Relaxed structures from a DFT study of these cases:
- the sublimation Mg2(thd)2(dmamp)2(s) → Mg2(thd)2(dmamp)2(g); molecular crystal, 1 formula unit per primitive cell
- the sublimation 1/2 Mg2(thd)2(dmamp)2(s) → MgC17H33NO3(g); molecular crystal, 1 formula unit per primitive cell
- solid Mg2(thd)2(dmamp)2; molecular crystal, 1 formula unit per primitive cell
- gaseous Mg2(thd)2(dmamp)2; 1 formula unit per primitive cell
- gaseous MgC17H33NO3, the monomer of Mg2(thd)2(dmamp)2; 1 formula unit per primitive cell

They can include metastable forms, forms that only their symmetry keeps from distorting, and reference structures, such as a clean host or a free molecule. Many lattices were held, and may come from another functional.

The crystal (MgC17H33NO3), relaxed in rev-vdW-DF2 with the lattice free:
{"group": "P-1", "cell": {"a": 9.732, "b": 10.015, "c": 11.27, "alpha": 92.2, "beta": 108.91, "gamma": 107.98}, "sites": [["C", "2i", 0.0707, 0.8442, 0.4516], ["C", "2i", 0.0783, 0.2886, 0.6081], ["C", "2i", 0.1279, 0.3209, 0.7533], ["C", "2i", 0.1472, 0.6474, 0.9985], ["C", "2i", 0.1868, 0.8938, 0.9437], ["C", "2i", 0.209, 0.257, 0.5778], ["C", "2i", 0.2588, 0.7721, 0.3871], ["C", "2i", 0.2603, 0.2989, 0.0771], ["C", "2i", 0.2621, 0.7787, 0.9741], ["C", "2i", 0.29, 0.1833, 0.2728], ["C", "2i", 0.2905, 0.7302, 0.8552], ["C", "2i", 0.3415, 0.9305, 0.582], ["C", "2i", 0.3597, 0.3151, 0.2171], ["C", "2i", 0.3599, 0.4483, 0.2901], ["C", "2i", 0.4076, 0.8361, 0.0937], ["C", "2i", 0.4351, 0.7207, 0.8644], ["C", "2i", 0.4727, 0.6758, 0.762], ["H", "2i", 0.0425, 0.6028, 0.9133], ["H", "2i", 0.0442, 0.353, 0.783], ["H", "2i", 0.0648, 0.8938, 0.5381], ["H", "2i", 0.0768, 0.9246, 0.3862], ["H", "2i", 0.0841, 0.8556, 0.8566], ["H", "2i", 0.1137, 0.6769, 0.0776], ["H", "2i", 0.1429, 0.2275, 0.7975], ["H", "2i", 0.1458, 0.3023, 0.0695], ["H", "2i", 0.1518, 0.9215, 0.0226], ["H", "2i", 0.1696, 0.1708, 0.2615], ["H", "2i", 0.1725, 0.673, 0.328], ["H", "2i", 0.1787, 0.2367, 0.4742], ["H", "2i", 0.1989, 0.5641, 0.0236], ["H", "2i", 0.2304, 0.1636, 0.6183], ["H", "2i", 0.2393, 0.4091, 0.7912], ["H", "2i", 0.2409, 0.4367, 0.2833], ["H", "2i", 0.2418, 0.1969, 0.0232], ["H", "2i", 0.2679, 0.9914, 0.9299], ["H", "2i", 0.2688, 0.8573, 0.327], ["H", "2i", 0.2899, 0.0859, 0.2235], ["H", "2i", 0.3119, 0.9534, 0.6651], ["H", "2i", 0.3129, 0.3852, 0.0309], ["H", "2i", 0.3159, 0.3495, 0.6171], ["H", "2i", 0.356, 0.1944, 0.3747], ["H", "2i", 0.3644, 0.0275, 0.5368], ["H", "2i", 0.3706, 0.7553, 0.425], ["H", "2i", 0.3763, 0.8685, 0.1732], ["H", "2i", 0.4045, 0.5441, 0.2499], ["H", "2i", 0.4318, 0.4644, 0.391], ["H", "2i", 0.4468, 0.9025, 0.6145], ["H", "2i", 0.4622, 0.7552, 0.1225], ["H", "2i", 0.4744, 0.2472, 0.0426], ["H", "2i", 0.4939, 0.9303, 0.0812], ["Mg", "2i", 0.1515, 0.6126, 0.5821], ["N", "2i", 0.2147, 0.8099, 0.4936], ["O", "2i", 0.0503, 0.4047, 0.5509], ["O", "2i", 0.1731, 0.6977, 0.752], ["O", "2i", 0.3771, 0.6326, 0.6481]]}

A free molecule (34 C, 66 H, 2 Mg, 2 N and 6 O atoms), relaxed in rev-vdW-DF2:
110
pbc="F F F"
H 0.142 -3.969 4.163
H -0.142 3.969 -4.163
H -2.939 -1.941 4.579
H -4.334 -3.019 4.302
H -3.7 -2.014 2.966
H -2.535 -5.493 2.1
H -3.437 -4.067 1.504
H -4.106 -5.065 2.827
H -1.489 -5.448 4.437
H -3.078 -5.007 5.101
H -1.662 -3.996 5.465
H 3.314 -1.147 2.83
H 2.626 -1.259 4.475
H 4.247 -1.928 4.143
H 3.078 -4.833 2.038
H 3.57 -3.238 1.399
H 4.511 -4.009 2.711
H 1.94 -3.542 5.411
H 3.556 -4.173 5.02
H 2.112 -5.01 4.406
H 2.939 1.941 -4.579
H 4.334 3.019 -4.302
H 3.7 2.014 -2.966
H 2.535 5.493 -2.1
H 3.437 4.067 -1.504
H 4.106 5.065 -2.827
H 1.489 5.448 -4.437
H 3.078 5.007 -5.101
H 1.662 3.996 -5.465
H -3.314 1.147 -2.83
H -2.626 1.259 -4.475
H -4.247 1.928 -4.143
H -3.078 4.833 -2.038
H -3.57 3.238 -1.399
H -4.511 4.009 -2.711
H -1.94 3.542 -5.411
H -3.556 4.173 -5.02
H -2.112 5.01 -4.406
H 2.964 -0.048 -2.3
H 3.083 -1.406 -1.146
H 3.119 -1.723 -2.91
H 0.884 0.392 -3.539
H 0.98 -1.229 -4.282
H -0.513 -0.704 -3.457
H -2.964 0.048 2.3
H -3.083 1.406 1.146
H -3.119 1.723 2.91
H -0.884 -0.392 3.539
H -0.98 1.229 4.282
H 0.513 0.704 3.457
H 0.431 -4.531 0.023
H -1.352 -4.466 0.044
H -0.498 -5.031 -1.432
H -2.521 -2.826 -1.096
H -1.694 -1.527 -1.995
H -1.773 -3.181 -2.691
H -0.431 4.531 -0.023
H 1.352 4.466 -0.044
H 0.498 5.031 1.432
H 2.521 2.826 1.096
H 1.694 1.527 1.995
H 1.773 3.181 2.691
H 1.613 -3.186 -1.327
H 0.683 -3.239 -2.849
H -1.613 3.186 1.327
H -0.683 3.239 2.849
O -1.491 -2.414 1.728
O 1.308 -2.149 1.645
O 1.491 2.414 -1.728
O -1.308 2.149 -1.645
C 0.057 -3.361 3.269
C -0.057 3.361 -3.269
C -1.239 -3.132 2.758
C 1.251 -2.861 2.708
C 1.239 3.132 -2.758
C -1.251 2.861 -2.708
O 0.632 -0.473 -1.004
O -0.632 0.473 1.004
C -3.419 -2.61 3.845
C -3.179 -4.65 2.4
C -2.146 -4.598 4.68
C 3.239 -1.784 3.723
C 3.497 -3.849 2.309
C 2.541 -4.018 4.62
C 3.419 2.61 -3.845
C 3.179 4.65 -2.4
C 2.146 4.598 -4.68
C -3.239 1.784 -3.723
C -3.497 3.849 -2.309
C -2.541 4.018 -4.62
C 2.675 -1.093 -2.12
C 0.585 -0.662 -3.422
C -2.675 1.093 2.12
C -0.585 0.662 3.422
C -2.474 -3.758 3.441
C 2.617 -3.148 3.362
C 2.474 3.758 -3.441
C -2.617 3.148 -3.362
C 1.142 -1.205 -2.093
C -1.142 1.205 2.093
C -0.463 -4.319 -0.582
C -1.67 -2.597 -1.753
C 0.463 4.319 0.582
C 1.67 2.597 1.753
C 0.783 -2.711 -1.877
C -0.783 2.711 1.877
N -0.421 -2.924 -1.046
N 0.421 2.924 1.046
Mg -0.179 -1.391 0.582
Mg 0.179 1.391 -0.582

A free molecule (34 C, 66 H, 2 Mg, 2 N and 6 O atoms), relaxed in rev-vdW-DF2:
110
pbc="F F F"
H -0.001 -3.777 4.275
H -0.38 4.217 -4.059
H -3.203 -1.934 4.274
H -4.517 -3.09 3.925
H -3.787 -2.136 2.599
H -2.402 -5.616 2.102
H -3.311 -4.287 1.322
H -4.052 -5.224 2.652
H -1.572 -5.344 4.51
H -3.235 -4.951 4.998
H -1.913 -3.836 5.407
H 1.635 -3.128 5.657
H 1.984 -4.65 4.787
H 3.313 -3.683 5.463
H 3.13 -0.844 3.039
H 2.293 -0.878 4.618
H 3.969 -1.479 4.486
H 3.146 -4.581 2.504
H 4.468 -3.635 3.239
H 3.616 -3.009 1.795
H 2.095 2.019 -5.313
H 3.719 2.744 -5.172
H 3.141 1.597 -3.93
H 2.95 4.974 -2.24
H 3.595 3.313 -2.091
H 4.227 4.414 -3.35
H 1.453 5.588 -4.237
H 2.807 5.079 -5.274
H 1.19 4.394 -5.541
H -4.7 2.665 -3.607
H -3.691 1.603 -2.578
H -3.268 1.851 -4.294
H -2.805 5.096 -1.437
H -3.437 3.511 -0.906
H -4.429 4.569 -1.952
H -2.387 4.128 -5.073
H -3.829 4.887 -4.363
H -2.214 5.466 -3.901
H 2.994 0.063 -2.219
H 3.206 -1.155 -0.928
H 3.476 -1.611 -2.639
H 1.454 -1.614 -4.24
H -0.187 -1.302 -3.616
H 1 0.021 -3.684
H -3.151 0.25 2.019
H -3.053 1.575 0.823
H -3.129 1.951 2.576
H 0.329 0.531 3.319
H -1.178 -0.413 3.343
H -1.142 1.223 4.056
H 0.989 -4.528 0.357
H -0.78 -4.747 0.25
H 0.271 -5.323 -1.087
H -2.078 -3.451 -1.17
H -1.377 -2.143 -2.159
H -1.137 -3.855 -2.648
H 0.021 4.427 -0.176
H 1.774 4.093 -0.174
H 0.988 4.738 1.306
H 2.663 2.269 0.949
H 1.629 1.082 1.79
H 1.935 2.69 2.536
H 2.064 -3.156 -1.043
H 1.301 -3.509 -2.617
H -1.388 3.207 1.089
H -0.494 3.138 2.633
O -1.487 -2.531 1.582
O 1.282 -2.023 1.766
O 1.356 2.195 -2.083
O -1.409 2.167 -1.662
C -0.037 -3.237 3.335
C -0.252 3.485 -3.27
C -1.29 -3.143 2.688
C 1.169 -2.681 2.859
C 1.062 3.053 -2.986
C -1.412 3.026 -2.612
O 0.635 -0.62 -1.115
O -0.731 0.373 0.807
C -3.576 -2.665 3.538
C -3.111 -4.79 2.279
C -2.291 -4.519 4.63
C 2.334 -3.621 4.962
C 2.999 -1.42 3.966
C 3.489 -3.56 2.738
C 2.837 2.413 -4.6
C 3.322 4.103 -2.805
C 1.895 4.727 -4.764
C -3.669 2.341 -3.392
C -3.404 4.223 -1.743
C -2.797 4.566 -4.15
C 2.858 -0.998 -1.961
C 0.876 -1.054 -3.486
C -2.73 1.249 1.824
C -0.765 0.601 3.227
C -2.547 -3.789 3.307
C 2.481 -2.837 3.654
C 2.259 3.595 -3.797
C -2.806 3.556 -2.998
C 1.367 -1.363 -2.061
C -1.194 1.177 1.865
C 0.128 -4.527 -0.327
C -1.213 -3.162 -1.785
C 0.861 4.064 0.435
C 1.769 2.15 1.581
C 1.226 -2.879 -1.705
C -0.642 2.627 1.657
N -0.002 -3.201 -0.95
N 0.601 2.679 0.856
Mg -0.153 -1.48 0.509
Mg 0.119 1.246 -0.794

A free molecule (17 C, 33 H, 1 Mg, 1 N and 3 O atoms), relaxed in rev-vdW-DF2:
55
pbc="F F F"
H 2.211 -0.2 -2.331
H -5.31 -0.802 2.224
H -4.032 -1.963 2.661
H -4.563 -0.727 3.848
H -4.846 1.511 1.809
H -3.977 1.808 3.344
H -3.215 2.188 1.766
H -0.188 2.122 -3.92
H 0.333 3.793 -3.575
H -0.883 3 -2.53
H 2.268 3.002 -0.439
H 0.558 3.522 -0.491
H 1.768 4.305 -1.549
H 3.282 1.763 -2.444
H 2.729 3.081 -3.5
H 2.272 1.406 -3.875
H -0.123 -3.883 -1.416
H 0.417 -3.357 -3.034
H 1.269 -4.685 -2.202
H 2.88 -2.559 0.461
H 1.327 -3.428 0.631
H 2.716 -4.218 -0.171
H 2.663 -2.153 -3.301
H 3.454 -3.49 -2.44
H 3.677 -1.824 -1.866
H 0.221 -1.599 2.607
H 1.298 -0.214 2.282
H 0.564 -0.407 3.907
H 0.441 1.968 2.035
H -1.298 2.309 2.212
H -0.327 1.899 3.659
H -1.913 -1.269 3.182
H -2.083 0.286 4.044
O -0.39 1.191 -0.808
O -0.088 -1.566 -0.364
O -3.068 -0.29 0.854
C 1.33 -0.195 -1.7
C 0.664 1.036 -1.528
C 0.934 -1.423 -1.131
C -4.368 -0.922 2.779
C -3.861 1.474 2.298
C 0.034 2.839 -3.113
C 1.457 3.349 -1.1
C 2.435 2.119 -3.052
C 0.758 -3.721 -2.052
C 2.188 -3.262 -0.032
C 2.946 -2.523 -2.303
C -3.314 0.035 2.192
C 1.17 2.318 -2.21
C 1.725 -2.714 -1.397
C 0.393 -0.535 2.82
C -0.473 1.69 2.581
C -2.012 -0.18 3.039
N -0.76 0.26 2.358
Mg -1.287 -0.162 0.282

A free molecule (17 C, 33 H, 1 Mg, 1 N and 3 O atoms), relaxed in rev-vdW-DF2:
55
pbc="F F F"
H -2.711 -1.401 0.982
H 3.154 4.371 -2.246
H 3.327 4.143 -0.488
H 4.615 3.568 -1.597
H 2.71 2.536 -3.734
H 4.065 1.508 -3.178
H 2.38 0.892 -3.179
H -3.493 -0.844 -2.593
H -3.043 -2.312 -3.501
H -1.893 -0.948 -3.376
H -1.287 -3.902 -2.596
H -0.473 -3.566 -1.046
H -0.124 -2.55 -2.475
H -2.78 -3.442 0.07
H -3.53 -3.748 -1.512
H -4.021 -2.324 -0.569
H -0.427 -0.66 3.822
H -0.08 1.08 3.61
H -1.229 0.541 4.869
H -2.749 -1.576 3.211
H -3.48 -0.328 4.244
H -3.994 -0.476 2.549
H -1.854 2.639 2.646
H -2.987 2.105 3.923
H -3.463 2.004 2.206
H 1.943 -0.937 1.539
H 3.653 -0.394 1.552
H 2.33 0.759 1.937
H 2.086 -1.735 -0.687
H 2.681 -0.693 -2.003
H 3.822 -1.274 -0.752
H 3.402 2.048 0.452
H 4.379 1.075 -0.683
O -0.55 -0.337 -1.302
O -0.531 1.099 1.11
O 1.405 2.548 -1.367
C -1.927 -0.761 0.594
C -1.473 -1.014 -0.717
C -1.456 0.268 1.436
C 3.525 3.686 -1.47
C 3.01 1.776 -2.997
C -2.659 -1.522 -2.837
C -0.913 -3.099 -1.942
C -3.161 -2.955 -0.842
C -0.867 0.351 3.846
C -3.125 -0.54 3.223
C -2.619 1.895 2.906
C 2.774 2.348 -1.582
C -2.07 -2.153 -1.56
C -2.035 0.469 2.846
C 2.614 -0.096 1.307
C 2.786 -0.925 -0.938
C 3.351 1.426 -0.456
N 2.479 0.263 -0.118
Mg 0.512 1.118 -0.542
